Relaxed point defects in DyAl2Ge2 (P-3m1)

Each is one defect in a periodic cell, named by the atoms that it adds and removes. Nearby atoms may have rearranged, and its site needn't be the most stable one. Unless it was free, the lattice is the bulk crystal's, which may come from another functional.

One interstitial O atom (Al24Dy12Ge24O), relaxed in r2SCAN with the lattice free:
61
Lattice="-4.2153 -7.3012 6.7403 -8.4306 0 -6.7403 4.2153 -7.3011 -6.7404" pbc="T T T"
Al -4.204 -9.709 -9.178
Al -6.324 -6.11 -9.095
Al -2.082 -6.072 -9.095
Ge -4.214 -4.866 -8.495
Ge -6.313 -8.563 -8.435
Ge -2.097 -8.523 -8.449
Dy -6.519 -11.071 -6.764
Dy -8.414 -7.32 -6.743
Dy -4.221 -7.28 -6.73
Dy 0.011 -7.277 -6.743
Dy -6.301 -3.654 -6.73
Dy -2.12 -3.665 -6.73
O -8.429 -12.168 -6.304
Ge -0.021 -9.684 -5.058
Ge -4.263 -9.76 -5.023
Ge -6.332 -6.061 -4.983
Ge -2.12 -6.103 -4.983
Ge -8.428 -2.377 -5.023
Ge -4.19 -2.434 -4.983
Ge -6.22 -13.437 -4.867
Ge -8.435 -9.619 -4.867
Ge 2.013 -6.145 -4.867
Al -8.429 -12.168 -4.444
Al -4.167 -12.172 -4.277
Al 2.081 -8.555 -4.277
Al -6.311 -8.478 -4.278
Al -2.145 -8.547 -4.325
Al -4.214 -4.866 -4.338
Al -0.038 -4.877 -4.278
Al -8.436 -4.818 -4.325
Al -6.294 -1.244 -4.278
Al -2.137 -13.403 -2.477
Al 0.001 -9.698 -2.477
Al -10.505 -6.101 -2.477
Al -8.451 -9.718 -2.355
Al -4.24 -9.738 -2.437
Al -6.344 -6.078 -2.405
Al -2.1 -6.105 -2.405
Al 0.018 -2.453 -2.437
Al -4.198 -2.416 -2.405
Ge 0.001 -12.168 -2.205
Ge -4.214 -4.866 -1.765
Ge -4.179 -12.137 -1.694
Ge -10.581 -8.502 -1.694
Ge -6.321 -8.506 -1.709
Ge -2.123 -8.547 -1.748
Ge -0.008 -4.871 -1.709
Ge -8.447 -4.837 -1.747
Ge -2.072 -1.215 -1.747
Dy -0.004 -14.37 -0.023
Dy -1.903 -11.062 -0.023
Dy -8.455 -7.304 -0.003
Dy -4.204 -7.299 -0.017
Dy -6.326 -3.659 -0.017
Dy -2.112 -3.641 -0.017
Ge -4.167 -9.763 1.717
Ge -6.354 -6.127 1.682
Ge -2.052 -6.089 1.682
Al -4.214 -4.866 2.111
Al -6.277 -8.536 2.415
Al -2.126 -8.474 2.463
